Relaxed structures from a DFT study of these cases:
- N on Si's site with added H near the interface of Al2O3 on Si(001)
- N on Si's site near the interface of Al2O3 on Si(001)

They can include metastable forms and reference structures, such as a clean host or a free molecule. Learned potentials proposed many of the starting structures, and made any amorphous part.

A periodic cell (Al54H4NO93Si103, charge +1), relaxed in r2SCAN:
255
Lattice="10.8885 0 0 0 10.8885 0 0.0498 0.3116 31.9149" pbc="T T T"
O 1.522 4.273 0.012
O 4.105 7.116 0.111
Si 0.29 5.299 0.52
Si 5.164 5.929 0.528
Si 6.059 10.442 0.498
Si 8.41 2.585 0.562
Si 7.807 8.785 0.646
Si 10.75 0.441 0.693
Si 2.63 3.212 0.679
Si 3.094 8.268 0.705
Si 1.448 6.968 1.809
Si 6.88 6.982 1.831
Si 6.929 1.342 1.864
Si 1.506 1.565 1.943
Si 9.638 4.164 1.887
Si 9.562 9.709 1.908
Si 4.173 4.353 1.986
Si 4.371 9.687 2.001
Si 2.924 0.184 3.237
Si 5.597 2.865 3.164
Si 8.292 5.611 3.167
Si 0.121 8.332 3.187
Si 0.102 2.867 3.333
Si 2.79 5.68 3.32
Si 8.291 0.16 3.372
Si 5.624 8.284 3.373
Si 4.25 1.557 4.609
Si 6.952 4.238 4.558
Si 9.653 6.972 4.574
Si 1.515 9.694 4.562
Si 9.67 1.516 4.709
Si 1.482 4.262 4.66
Si 4.201 6.973 4.689
Si 6.975 9.652 4.718
Si 0.177 0.132 5.994
Si 5.603 0.187 5.996
Si 2.885 2.899 5.989
Si 8.31 2.93 5.999
Si 0.127 5.637 5.987
Si 5.602 5.587 5.975
Si 8.353 8.301 6.032
Si 2.859 8.368 5.999
Si 1.529 1.518 7.346
Si 6.987 1.537 7.362
Si 4.265 4.24 7.359
Si 9.671 4.293 7.378
Si 6.969 6.943 7.37
Si 1.511 6.988 7.355
Si 4.245 9.711 7.356
Si 9.726 9.66 7.384
Si 2.899 0.175 8.716
Si 8.365 0.163 8.715
Si 0.15 2.889 8.694
Si 5.656 2.912 8.726
Si 2.9 5.622 8.69
Si 5.627 8.347 8.713
Si 8.345 5.649 8.787
Si 0.176 8.311 8.773
Si 4.294 1.535 10.035
Si 1.515 4.264 10.029
Si 9.709 1.526 10.103
Si 7.026 4.252 10.139
Si 4.277 6.968 10.064
Si 1.55 9.694 10.085
Si 7.016 9.697 10.094
Si 9.691 7.014 10.204
Si 2.933 2.921 11.327
Si 5.661 0.2 11.404
Si 2.904 8.309 11.415
Si 0.216 0.184 11.453
Si 8.361 2.85 11.527
Si 0.158 5.537 11.48
Si 5.691 5.67 11.458
Si 8.367 8.453 11.604
Si 1.672 1.55 12.717
Si 4.277 4.257 12.684
Si 4.351 9.662 12.683
Si 1.54 6.922 12.762
Si 6.939 1.537 12.889
Si 9.759 4.131 12.935
Si 7.06 6.977 12.912
Si 9.825 9.813 12.989
Si 2.971 5.588 14.02
Si 2.988 10.98 14.002
Si 5.556 2.953 14.119
Si 0.205 8.259 14.145
Si 5.641 8.421 14.157
Si 0.321 2.686 14.269
Si 8.41 5.539 14.275
N 9.429 10.829 14.401
Si 7.905 0.675 14.871
Si 4.165 7.085 15.329
Si 10.675 0.605 15.443
Si 1.574 4.348 15.422
Si 1.489 9.829 15.354
Si 4.254 1.482 15.452
Si 6.871 4.254 15.558
Si 9.64 7.058 15.627
Si 6.669 9.751 15.848
Si 2.605 2.612 16.521
Si 0.47 5.925 16.744
Si 5.731 5.976 16.654
Si 2.627 8.261 16.678
H 10.129 0.798 16.819
Si 7.761 2.53 16.943
Si 8.006 8.18 17.014
Si 5.414 0.354 17.214
O 1.552 7.095 17.2
O 6.93 6.949 17.253
O 6.739 1.357 17.652
O 2.067 1.798 17.77
H 4.994 5.39 17.789
O 3.54 8.804 17.875
O 0.263 5.137 18.169
O 8.357 3.162 18.316
O 8.576 8.764 18.387
O 4.983 0.336 18.823
O 1.206 10.031 19.133
Al 1.52 0.808 19.157
Al 0.61 3.769 19.342
Al 6.907 0.833 19.487
O 0.266 2.067 19.547
Al 3.722 8.193 19.479
O 8.683 0.574 19.628
O 2.207 4.544 19.61
O 5.413 7.564 19.571
Al 1.038 6.136 19.701
O 5.122 4.74 19.779
O 7.829 5.486 19.826
Al 8.581 9.584 19.942
Al 7.723 3.656 20.039
O 10.595 7.288 20.047
O 2.184 7.472 19.98
Al 6.154 6.048 20.052
O 6.522 2.336 20.268
Al 0.737 8.825 20.327
O 6.837 10.076 20.287
O 2.707 1.003 20.482
O 10.785 4.881 20.531
Al 4.261 11.028 20.48
Al 9.803 1.508 20.609
Al 3.675 4.395 20.573
Al 9.104 6.485 20.688
O 4.205 9.318 20.752
O 10.072 9.649 20.853
Al 5.987 8.623 20.98
O 9.061 3.054 21.13
O 8.045 8.015 21.072
O 3.984 2.99 21.602
O 6.034 6.602 21.771
O 5.199 0.71 21.862
O 10.617 0.925 22.034
Al 2.544 1.987 21.97
Al 5.759 2.503 22.03
O 3.308 5.514 21.982
O 1.354 3.324 22.145
O 6.862 4.033 22.053
O 1.323 9.236 22.088
Al 10.433 4.388 22.211
O 8.995 5.616 22.268
Al 10.565 10.02 22.534
Al 4.589 6.438 22.746
O 6.159 9.111 22.729
O 7.316 1.641 22.856
Al 8.17 8.392 22.868
Al 6.616 10.908 22.877
Al 8.243 3.105 22.964
Al 2.104 4.688 22.988
Al 7.171 5.538 23.109
O 0.65 5.638 23.068
O 9.954 8.292 23.198
O 8.3 10.18 23.216
O 3.924 7.919 23.295
O 2.022 1.065 23.352
Al 2.389 8.77 23.38
O 9.995 3.111 23.482
Al 0.243 1.687 23.654
O 5.243 2.708 23.933
O 5.413 5.53 23.971
Al 10.856 7.006 23.993
O 7.588 7.125 23.959
O 7.887 4.312 24.33
Al 4.944 9.175 24.254
O 10.625 10.835 24.253
O 2.91 4.051 24.384
O 5.729 10.82 24.488
O 1.427 7.874 24.582
O 3.195 9.869 24.557
Al 4.676 4.164 24.688
Al 9.009 10.468 24.834
Al 2.163 0.462 25.083
Al 5.063 1.414 25.079
O 0.968 2.012 25.398
O 10.199 6.138 25.371
Al 8.814 5.038 25.606
Al 7.332 7.66 25.65
O 3.431 1.589 25.703
O 5.648 8.291 25.652
O 8.481 9.032 25.701
Al 2.256 3.154 25.881
O 8.501 0.612 26.177
Al 1.922 8.392 26.24
O 1.438 10.191 26.403
O 4.424 4.323 26.466
O 1.809 4.922 26.501
O 7.673 6.084 26.453
O 5.85 2.022 26.556
O 9.828 4.203 26.822
O 3.412 7.435 26.771
Al 0.236 5.704 26.923
Al 3.341 5.691 27.07
Al 7.318 1.368 27.192
O 0.731 7.487 27.195
Al 5.144 8.107 27.433
Al 8.187 9.734 27.375
Al 4.69 2.856 27.675
O 7.208 8.271 27.691
Al 0.393 10.852 27.715
O 2.687 2.896 27.755
O 9.914 9.71 27.935
Al 9.646 2.958 28.014
O 7.934 2.628 28.207
Al 7.58 6.571 28.184
O 7.018 10.874 28.216
O 10.592 1.497 28.346
O 5.609 6.526 28.256
O 4.65 9.415 28.41
Al 10.597 8.123 28.503
O 9.397 6.876 28.561
O 0.495 5.198 28.681
O 4.404 1.342 28.771
O 3.283 5.268 28.856
O 1.78 10.919 28.908
Al 2.675 1.526 28.952
O 5.57 3.765 28.957
Al 1.881 4.177 28.952
Al 5.432 10.745 29.139
O 7.936 5.202 29.301
Al 4.973 5.389 29.422
Al 7.249 3.622 29.557
Al 9.791 5.391 29.637
O 9.899 3.496 29.697
O 1.634 2.66 29.933
O 0.555 8.572 29.884
Al 10.833 2.045 30.191
Al 1.413 9.922 30.367
O 5.735 10.936 30.849
O 0.413 0.406 31.039
O 5.541 5.547 31.026
O 7.557 3.165 31.181
O 10.321 5.997 31.173
H 8.294 8.731 31.178
H 3.496 2.922 31.503
O 2.655 9.606 31.477
O 9.823 1.98 31.895

A periodic cell (Al54H4NO93Si103, charge -1), relaxed in r2SCAN:
255
Lattice="10.8885 0 0 0 10.8885 0 0.0498 0.3116 31.9149" pbc="T T T"
O 1.422 4.216 0.061
O 4.012 7.076 0.118
Si 0.216 5.279 0.54
Si 5.088 5.905 0.538
Si 5.989 10.41 0.5
Si 8.354 2.568 0.553
Si 10.682 0.435 0.683
Si 2.541 3.167 0.714
Si 3.022 8.238 0.732
Si 7.719 8.743 0.651
Si 6.853 1.318 1.849
Si 1.363 6.943 1.825
Si 9.543 4.151 1.889
Si 6.784 6.955 1.854
Si 9.478 9.685 1.888
Si 1.411 1.532 1.978
Si 4.09 4.322 1.991
Si 4.295 9.662 2.013
Si 5.5 2.818 3.165
Si 8.184 5.572 3.181
Si 0.013 8.299 3.188
Si 2.824 0.136 3.251
Si 10.875 2.84 3.341
Si 2.692 5.639 3.329
Si 8.187 0.114 3.367
Si 5.523 8.25 3.389
Si 4.14 1.517 4.618
Si 6.84 4.194 4.563
Si 9.538 6.941 4.582
Si 1.397 9.656 4.57
Si 9.549 1.48 4.702
Si 1.367 4.229 4.668
Si 4.09 6.94 4.695
Si 6.858 9.616 4.736
Si 0.057 0.109 5.991
Si 5.461 0.133 6.022
Si 2.76 2.854 5.993
Si 8.176 2.868 6.002
Si 5.476 5.537 5.97
Si 10.89 5.597 5.997
Si 2.726 8.318 6.001
Si 8.224 8.253 6.047
Si 1.407 1.479 7.366
Si 6.832 1.495 7.377
Si 4.125 4.205 7.354
Si 9.546 4.222 7.367
Si 6.831 6.875 7.377
Si 1.38 6.951 7.367
Si 9.587 9.65 7.362
Si 4.07 9.662 7.384
Si 8.22 0.127 8.716
Si 0.033 2.85 8.713
Si 5.466 2.852 8.732
Si 2.764 5.573 8.702
Si 0.033 8.311 8.738
Si 5.456 8.273 8.7
Si 2.717 0.118 8.78
Si 8.188 5.527 8.77
Si 6.834 9.639 10.04
Si 4.118 1.49 10.088
Si 9.573 1.492 10.106
Si 6.851 4.131 10.15
Si 1.404 4.218 10.066
Si 4.119 6.909 10.096
Si 9.553 6.954 10.067
Si 1.316 9.666 10.172
Si 5.542 0.16 11.409
Si 2.738 2.828 11.434
Si 0.033 5.603 11.392
Si 2.733 8.283 11.433
Si 8.18 8.296 11.428
Si 5.525 5.555 11.459
Si 10.809 0.134 11.586
Si 8.199 2.74 11.555
Si 4.214 4.101 12.744
Si 9.553 4.268 12.738
Si 4.158 9.677 12.672
Si 6.878 6.944 12.84
Si 1.332 6.97 12.798
Si 1.364 1.528 12.86
Si 9.203 9.78 12.942
Si 7.014 1.17 12.992
N 7.827 10.629 13.773
Si 2.862 5.545 13.995
Si 10.856 2.982 14.143
Si 5.544 8.444 14.079
Si 2.852 10.996 14.078
Si 5.608 2.764 14.22
Si 8.286 5.592 14.219
Si 10.783 8.387 14.166
Si 4.144 7.025 15.246
Si 7.036 9.878 15.297
Si 1.511 4.233 15.36
Si 1.391 9.725 15.394
Si 4.131 1.477 15.571
Si 9.471 1.754 15.557
Si 6.882 4.244 15.577
Si 9.642 6.951 15.672
Si 0.436 0.71 16.4
Si 2.195 2.322 16.547
Si 5.756 6.055 16.599
Si 2.653 8.172 16.606
Si 0.55 5.815 16.747
Si 8.081 8.299 16.854
Si 5.746 0.511 16.984
Si 8.085 2.831 17.067
O 6.831 7.233 17.064
O 1.583 7.037 17.189
O 7.026 1.502 17.525
H 5.093 5.581 17.83
O 3.593 8.746 17.779
H 0.221 0.405 17.852
O 2.197 2.394 18.218
O 0.438 5.057 18.202
O 8.502 8.942 18.282
O 8.326 3.399 18.546
O 5.305 0.347 18.643
Al 1.63 0.87 19.235
Al 1.086 3.643 19.222
O 1.516 10.043 19.282
Al 7.06 0.944 19.357
Al 3.742 8.296 19.431
O 8.815 0.662 19.59
O 2.526 4.696 19.569
O 5.452 7.637 19.588
O 0.391 2.076 19.721
Al 1.178 6.07 19.718
O 5.441 4.695 19.838
O 7.915 5.657 19.839
Al 8.669 9.7 19.883
Al 6.253 6.172 20.03
O 2.266 7.494 20.003
O 10.697 7.227 20.061
Al 7.619 3.809 20.153
Al 4.509 0.238 20.338
O 6.583 2.306 20.321
Al 0.869 8.797 20.338
O 6.941 10.233 20.345
O 2.95 1.069 20.439
Al 9.853 1.642 20.624
Al 3.914 4.433 20.562
O 0.318 4.699 20.575
Al 9.123 6.666 20.67
O 4.318 9.438 20.659
O 10.176 9.645 20.79
Al 6.055 8.756 20.93
O 8.078 8.138 21.042
O 9.086 3.171 21.177
O 4.146 3.05 21.628
O 6.123 6.609 21.784
O 5.221 0.747 21.912
Al 2.856 1.874 22.021
O 3.414 5.502 21.996
O 10.593 0.945 22.058
Al 5.86 2.508 22.056
O 6.94 4.065 22.054
Al 10.42 4.464 22.113
O 1.381 9.214 22.1
O 9.085 5.727 22.207
O 1.561 3.088 22.372
Al 10.649 10.042 22.504
Al 4.661 6.475 22.736
O 6.234 9.14 22.715
O 7.377 1.677 22.907
Al 8.208 8.455 22.856
Al 6.681 10.937 22.875
Al 8.341 3.124 22.97
Al 2.178 4.637 22.953
O 0.724 5.599 23.048
Al 7.228 5.59 23.08
O 3.992 7.979 23.238
O 9.998 8.3 23.154
O 2.196 0.87 23.301
O 8.363 10.221 23.255
O 10.091 3.202 23.439
Al 2.429 8.768 23.394
Al 0.463 1.852 23.466
Al 10.907 6.99 23.926
O 7.664 7.162 23.943
O 5.302 2.74 23.965
O 5.489 5.587 23.986
O 10.789 10.78 24.248
O 7.962 4.363 24.298
Al 4.992 9.181 24.257
O 2.993 4.147 24.425
O 5.734 10.829 24.474
O 1.471 7.833 24.56
Al 4.757 4.215 24.694
O 3.196 9.739 24.734
Al 9.163 10.473 24.833
Al 2.127 0.434 25.058
Al 5.076 1.421 25.071
O 1.046 2.062 25.262
O 10.264 6.162 25.35
Al 8.883 5.067 25.582
Al 7.412 7.684 25.628
O 5.724 8.299 25.634
O 3.443 1.565 25.672
O 8.575 9.04 25.706
Al 2.33 3.148 25.831
O 8.57 0.602 26.182
Al 2.021 8.451 26.173
O 7.732 6.105 26.436
O 1.444 10.228 26.441
O 4.509 4.342 26.477
O 5.876 2.002 26.556
O 1.858 4.897 26.574
O 3.485 7.435 26.744
O 9.878 4.226 26.805
Al 0.291 5.753 26.905
Al 3.411 5.703 27.05
Al 7.363 1.367 27.167
O 0.817 7.527 27.17
Al 5.199 8.114 27.406
Al 8.239 9.753 27.361
O 2.753 2.877 27.714
Al 4.739 2.862 27.671
O 7.253 8.294 27.681
Al 0.42 10.862 27.747
Al 9.678 2.98 27.987
O 9.947 9.726 27.963
O 7.966 2.65 28.165
Al 7.623 6.593 28.163
O 7.062 10.89 28.217
O 10.624 1.523 28.329
O 5.662 6.542 28.256
O 4.69 9.427 28.371
O 9.444 6.894 28.528
Al 10.658 8.133 28.473
O 0.515 5.235 28.676
O 4.443 1.354 28.779
Al 1.911 4.197 28.818
O 3.328 5.276 28.831
Al 2.712 1.544 28.946
O 5.612 3.777 28.95
O 1.807 10.943 28.941
Al 5.462 10.75 29.119
O 7.965 5.227 29.288
Al 5.008 5.399 29.412
Al 7.295 3.636 29.527
Al 9.819 5.414 29.616
O 9.903 3.515 29.678
O 1.648 2.707 29.867
O 0.576 8.581 29.88
Al 10.859 2.083 30.178
Al 1.405 9.943 30.382
O 5.699 10.899 30.842
O 0.397 0.435 31.032
O 5.516 5.553 31.035
O 7.532 3.156 31.152
O 10.288 6.005 31.174
H 8.184 8.674 31.18
H 3.396 2.846 31.545
O 2.61 9.606 31.519
O 9.778 1.983 31.882

A periodic cell (Al54H4NO93Si103, charge -1), relaxed in r2SCAN:
255
Lattice="10.8885 0 0 0 10.8885 0 0.0498 0.3116 31.9149" pbc="T T T"
O 1.488 4.293 0.046
O 4.083 7.147 0.115
Si 0.265 5.334 0.529
Si 5.143 5.963 0.534
Si 6.046 10.473 0.512
Si 8.401 2.618 0.561
Si 10.738 0.479 0.701
Si 2.605 3.244 0.703
Si 3.079 8.3 0.721
Si 7.792 8.823 0.671
Si 1.422 7.009 1.817
Si 6.85 7.022 1.847
Si 6.911 1.389 1.869
Si 9.601 4.213 1.887
Si 9.545 9.758 1.927
Si 1.479 1.602 1.966
Si 4.15 4.395 1.999
Si 4.349 9.728 2.009
Si 5.574 2.91 3.179
Si 8.261 5.655 3.18
Si 0.103 8.377 3.203
Si 2.901 0.221 3.251
Si 0.062 2.92 3.334
Si 2.763 5.726 3.332
Si 8.27 0.217 3.387
Si 5.596 8.331 3.386
Si 4.216 1.605 4.62
Si 6.92 4.292 4.577
Si 9.619 7.026 4.584
Si 1.492 9.741 4.584
Si 9.638 1.586 4.729
Si 1.436 4.314 4.661
Si 4.168 7.027 4.705
Si 6.939 9.713 4.723
Si 0.16 0.206 6
Si 5.565 0.239 6.014
Si 2.833 2.949 5.984
Si 8.267 2.988 6.03
Si 5.57 5.646 5.991
Si 0.087 5.69 5.998
Si 2.833 8.419 6.03
Si 8.318 8.371 6.031
Si 4.2 4.295 7.341
Si 1.513 1.571 7.381
Si 6.924 1.6 7.388
Si 9.63 4.359 7.402
Si 1.462 7.046 7.371
Si 6.933 7.027 7.376
Si 4.218 9.767 7.396
Si 9.681 9.758 7.365
Si 8.317 0.231 8.729
Si 0.106 2.934 8.708
Si 5.55 2.968 8.727
Si 2.859 5.671 8.693
Si 0.129 8.425 8.741
Si 2.893 0.235 8.777
Si 8.301 5.748 8.791
Si 5.608 8.413 8.761
Si 1.49 4.293 10.027
Si 4.282 1.583 10.147
Si 9.632 1.603 10.125
Si 6.904 4.354 10.064
Si 4.224 7.022 10.073
Si 1.493 9.761 10.105
Si 9.646 7.176 10.175
Si 7.012 9.771 10.157
Si 0.14 5.7 11.335
Si 2.833 2.927 11.41
Si 8.214 2.996 11.428
Si 2.867 8.375 11.42
Si 0.141 0.239 11.475
Si 5.738 0.284 11.536
Si 5.616 5.722 11.474
Si 8.363 8.559 11.7
Si 9.595 4.425 12.646
Si 4.245 4.248 12.703
Si 1.531 6.927 12.737
Si 4.3 9.739 12.687
Si 1.458 1.622 12.818
Si 6.959 7.084 12.915
Si 7.064 1.687 13.051
Si 9.908 9.908 13.172
Si 10.712 2.947 14.009
Si 2.851 5.49 14.034
Si 2.913 11.013 14.02
Si 5.436 2.93 14.223
Si 8.316 5.629 14.219
Si 0.186 8.174 14.167
Si 5.548 8.472 14.196
N 9.796 10.956 14.628
Si 8.804 1.524 14.777
Si 1.33 4.186 15.287
Si 4.196 6.931 15.284
Si 1.649 9.55 15.344
Si 6.865 4.244 15.542
Si 4.046 1.485 15.568
Si 9.616 7.017 15.675
Si 6.769 9.837 15.694
Si 0.179 0.309 15.871
Si 1.898 2.149 16.331
Si 0.482 5.805 16.721
Si 5.764 5.935 16.665
Si 2.74 8.038 16.673
Si 7.862 2.564 16.902
Si 7.942 8.219 16.98
Si 5.494 0.337 17.092
H 10.328 0.371 17.171
O 1.591 6.948 17.2
O 6.909 6.954 17.285
O 6.831 1.368 17.556
H 4.997 5.375 17.793
O 3.565 8.665 17.892
O 1.859 2.155 18.007
O 0.338 5.004 18.155
O 8.402 3.18 18.308
O 8.515 8.775 18.384
O 5.119 0.333 18.777
Al 1.508 0.788 19.23
Al 0.898 3.554 19.16
O 1.268 9.993 19.168
Al 6.926 0.831 19.395
Al 3.713 8.136 19.507
O 8.703 0.565 19.619
O 2.376 4.517 19.554
O 5.414 7.522 19.633
O 0.278 1.985 19.724
Al 1.075 5.984 19.689
O 5.258 4.66 19.804
O 7.867 5.486 19.814
Al 8.595 9.604 19.921
Al 7.749 3.648 19.965
O 10.615 7.16 20.043
O 2.181 7.395 20.008
Al 6.2 6.03 20.062
O 6.577 2.305 20.26
Al 0.763 8.731 20.304
O 6.86 10.105 20.339
Al 4.354 11.005 20.401
O 2.798 0.966 20.456
O 0.151 4.641 20.518
Al 9.771 1.507 20.649
Al 3.78 4.345 20.551
Al 9.064 6.543 20.663
O 4.229 9.309 20.73
O 10.093 9.571 20.834
Al 6.004 8.636 20.966
O 9.037 3.069 21.138
O 8.022 8.018 21.069
O 4.057 2.957 21.605
O 6.077 6.524 21.803
O 5.194 0.689 21.866
Al 2.721 1.845 22.006
Al 5.812 2.47 22.006
O 3.341 5.429 21.991
O 10.558 0.865 22.069
O 6.864 4.002 22.104
Al 10.384 4.37 22.117
O 1.34 9.162 22.075
O 9.028 5.628 22.212
O 1.448 3.071 22.358
Al 10.606 9.97 22.523
Al 4.603 6.388 22.74
O 6.177 9.07 22.733
O 7.328 1.606 22.867
Al 8.177 8.377 22.867
Al 6.624 10.874 22.867
Al 8.251 3.08 22.966
Al 2.12 4.582 22.977
O 0.667 5.543 23.035
Al 7.171 5.517 23.105
O 9.964 8.244 23.176
O 2.124 0.85 23.314
O 3.945 7.893 23.254
O 8.308 10.15 23.253
O 10.004 3.116 23.432
Al 2.393 8.707 23.371
Al 0.37 1.765 23.51
Al 10.874 6.933 23.931
O 5.252 2.678 23.957
O 5.429 5.535 24.01
O 7.625 7.097 23.959
O 7.914 4.305 24.335
Al 4.952 9.117 24.257
O 10.723 10.75 24.258
O 2.949 4.074 24.427
O 5.684 10.779 24.467
O 1.438 7.783 24.551
Al 4.717 4.147 24.7
O 3.156 9.698 24.7
Al 9.097 10.432 24.832
Al 2.107 0.392 25.066
Al 5.041 1.372 25.077
O 0.999 2.016 25.29
O 10.236 6.114 25.353
Al 8.847 5.029 25.597
Al 7.375 7.644 25.638
O 3.408 1.517 25.685
O 5.69 8.264 25.651
O 8.535 9.002 25.716
Al 2.289 3.103 25.85
O 8.526 0.572 26.177
Al 1.986 8.41 26.167
O 1.421 10.187 26.436
O 4.482 4.305 26.482
O 7.713 6.079 26.457
O 5.845 1.97 26.56
O 1.841 4.876 26.566
O 9.859 4.197 26.815
O 3.454 7.414 26.756
Al 0.271 5.72 26.905
Al 3.393 5.677 27.054
Al 7.337 1.347 27.174
O 0.782 7.497 27.165
Al 5.175 8.096 27.427
Al 8.213 9.727 27.37
Al 4.724 2.844 27.684
O 2.726 2.857 27.724
O 7.224 8.274 27.701
Al 0.401 10.843 27.741
Al 9.659 2.957 27.998
O 9.926 9.708 27.96
O 7.945 2.629 28.174
Al 7.606 6.577 28.178
O 7.045 10.871 28.225
O 10.607 1.503 28.339
O 5.637 6.517 28.257
O 4.679 9.409 28.404
O 9.424 6.887 28.547
Al 10.643 8.118 28.478
O 0.504 5.22 28.677
O 4.426 1.339 28.793
Al 1.896 4.181 28.841
O 3.314 5.253 28.839
O 1.79 10.932 28.929
Al 2.697 1.529 28.956
O 5.598 3.759 28.966
Al 5.455 10.74 29.14
O 7.956 5.212 29.296
Al 4.994 5.385 29.424
Al 7.284 3.623 29.538
Al 9.811 5.405 29.623
O 9.898 3.505 29.679
O 1.644 2.694 29.891
O 0.581 8.578 29.873
Al 10.852 2.074 30.186
Al 1.406 9.941 30.38
O 5.741 10.936 30.853
O 0.408 0.436 31.044
O 5.53 5.578 31.035
O 7.56 3.173 31.165
O 10.313 6.02 31.164
H 8.28 8.773 31.202
H 3.461 2.945 31.522
O 2.646 9.642 31.493
O 9.824 2.021 31.896
